Relaxed structures: LaMnSiN

A uniaxial stress strained LaMnSiN along [001]. Positive strain is tensile. Indices refer to the conventional cell of the ordered crystal (P4/nmm). The atoms and the rest of the lattice relaxed, so that the only stress is the imposed one.

LaMnSiN (P4/nmm), spin-polarized, relaxed in LDA (our DFT code):
{"group": "P4/nmm", "origin": 2, "cell": {"a": 3.739, "c": 8.492}, "sites": [["La", "2c", 0.25, 0.25, 0.6566], ["Mn", "2a", 0.25, 0.75, 0], ["N", "2c", 0.25, 0.25, 0.3669], ["Si", "2c", 0.25, 0.25, 0.1581]]}

LaMnSiN (P4/nmm), spin-polarized, relaxed in BEEF-vdW (VASP):
{"group": "P4/nmm", "origin": 2, "cell": {"a": 3.831, "c": 8.628}, "sites": [["La", "2c", 0.25, 0.25, 0.6586], ["Mn", "2a", 0.25, 0.75, 0], ["N", "2c", 0.25, 0.25, 0.3673], ["Si", "2c", 0.25, 0.25, 0.1598]]}

LaMnSiN (P4/nmm), -1.2% uniaxial strain along [001], spin-polarized, relaxed in PBEsol (VASP):
{"group": "P4/nmm", "origin": 2, "cell": {"a": 3.785, "c": 8.457}, "sites": [["La", "2c", 0.25, 0.25, 0.6574], ["Mn", "2a", 0.25, 0.75, 0], ["N", "2c", 0.25, 0.25, 0.3688], ["Si", "2c", 0.25, 0.25, 0.1586]]}

LaMnSiN (P4/nmm), -1.2% uniaxial strain along [001], spin-polarized, relaxed in LDA (our DFT code):
{"group": "P4/nmm", "origin": 2, "cell": {"a": 3.754, "c": 8.388}, "sites": [["La", "2c", 0.25, 0.25, 0.6575], ["Mn", "2a", 0.25, 0.75, 0], ["N", "2c", 0.25, 0.25, 0.3678], ["Si", "2c", 0.25, 0.25, 0.1575]]}

LaMnSiN (P4/nmm), -1.2% uniaxial strain along [001], spin-polarized, relaxed in r2SCAN (our DFT code) (doubtful):
{"group": "P4/nmm", "origin": 2, "cell": {"a": 3.849, "c": 8.577}, "sites": [["La", "2c", 0.25, 0.25, 0.6565], ["Mn", "2a", 0.25, 0.75, 0], ["N", "2c", 0.25, 0.25, 0.3693], ["Si", "2c", 0.25, 0.25, 0.1625]]}

LaMnSiN (P4/nmm), -2.4% uniaxial strain along [001], spin-polarized, relaxed in PBEsol (VASP):
{"group": "P4/nmm", "origin": 2, "cell": {"a": 3.8, "c": 8.354}, "sites": [["La", "2c", 0.25, 0.25, 0.6584], ["Mn", "2a", 0.25, 0.75, 0], ["N", "2c", 0.25, 0.25, 0.3697], ["Si", "2c", 0.25, 0.25, 0.1578]]}

LaMnSiN (P4/nmm), -2.4% uniaxial strain along [001], spin-polarized, relaxed in LDA (our DFT code):
{"group": "P4/nmm", "origin": 2, "cell": {"a": 3.769, "c": 8.287}, "sites": [["La", "2c", 0.25, 0.25, 0.6584], ["Mn", "2a", 0.25, 0.75, 0], ["N", "2c", 0.25, 0.25, 0.3687], ["Si", "2c", 0.25, 0.25, 0.1567]]}

LaMnSiN (P4/nmm), -2.4% uniaxial strain along [001], spin-polarized, relaxed in r2SCAN (our DFT code) (doubtful):
{"group": "P4/nmm", "origin": 2, "cell": {"a": 3.868, "c": 8.473}, "sites": [["La", "2c", 0.25, 0.25, 0.6573], ["Mn", "2a", 0.25, 0.75, 0], ["N", "2c", 0.25, 0.25, 0.3701], ["Si", "2c", 0.25, 0.25, 0.1617]]}

LaMnSiN (P4/nmm), -3.6% uniaxial strain along [001], spin-polarized, relaxed in PBEsol (VASP):
{"group": "P4/nmm", "origin": 2, "cell": {"a": 3.817, "c": 8.252}, "sites": [["La", "2c", 0.25, 0.25, 0.6595], ["Mn", "2a", 0.25, 0.75, 0], ["N", "2c", 0.25, 0.25, 0.3705], ["Si", "2c", 0.25, 0.25, 0.1569]]}

LaMnSiN (P4/nmm), -3.6% uniaxial strain along [001], spin-polarized, relaxed in LDA (our DFT code):
{"group": "P4/nmm", "origin": 2, "cell": {"a": 3.785, "c": 8.185}, "sites": [["La", "2c", 0.25, 0.25, 0.6595], ["Mn", "2a", 0.25, 0.75, 0], ["N", "2c", 0.25, 0.25, 0.3695], ["Si", "2c", 0.25, 0.25, 0.1559]]}

LaMnSiN (P4/nmm), -3.6% uniaxial strain along [001], spin-polarized, relaxed in BEEF-vdW (VASP):
{"group": "P4/nmm", "origin": 2, "cell": {"a": 3.877, "c": 8.317}, "sites": [["La", "2c", 0.25, 0.25, 0.6609], ["Mn", "2a", 0.25, 0.75, 0], ["N", "2c", 0.25, 0.25, 0.37], ["Si", "2c", 0.25, 0.25, 0.1576]]}

LaMnSiN (P4/nmm), -3.6% uniaxial strain along [001], spin-polarized, relaxed in r2SCAN (our DFT code) (doubtful):
{"group": "P4/nmm", "origin": 2, "cell": {"a": 3.886, "c": 8.368}, "sites": [["La", "2c", 0.25, 0.25, 0.6582], ["Mn", "2a", 0.25, 0.75, 0], ["N", "2c", 0.25, 0.25, 0.3708], ["Si", "2c", 0.25, 0.25, 0.1607]]}

LaMnSiN (P4/nmm), -3.6% uniaxial strain along [001], other dimensions held, spin-polarized, relaxed in PBEsol (VASP):
{"group": "P4/nmm", "origin": 2, "cell": {"a": 3.771, "c": 8.252}, "sites": [["La", "2c", 0.25, 0.25, 0.6594], ["Mn", "2a", 0.25, 0.75, 0], ["N", "2c", 0.25, 0.25, 0.3708], ["Si", "2c", 0.25, 0.25, 0.1578]]}

LaMnSiN (P4/nmm), -3.6% uniaxial strain along [001], other dimensions held, spin-polarized, relaxed in LDA (our DFT code):
{"group": "P4/nmm", "origin": 2, "cell": {"a": 3.74, "c": 8.185}, "sites": [["La", "2c", 0.25, 0.25, 0.6594], ["Mn", "2a", 0.25, 0.75, 0], ["N", "2c", 0.25, 0.25, 0.3699], ["Si", "2c", 0.25, 0.25, 0.1569]]}

LaMnSiN (P4/nmm), -3.6% uniaxial strain along [001], other dimensions held, spin-polarized, relaxed in r2SCAN (our DFT code) (doubtful):
{"group": "P4/nmm", "origin": 2, "cell": {"a": 3.834, "c": 8.368}, "sites": [["La", "2c", 0.25, 0.25, 0.6585], ["Mn", "2a", 0.25, 0.75, 0], ["N", "2c", 0.25, 0.25, 0.3703], ["Si", "2c", 0.25, 0.25, 0.1604]]}
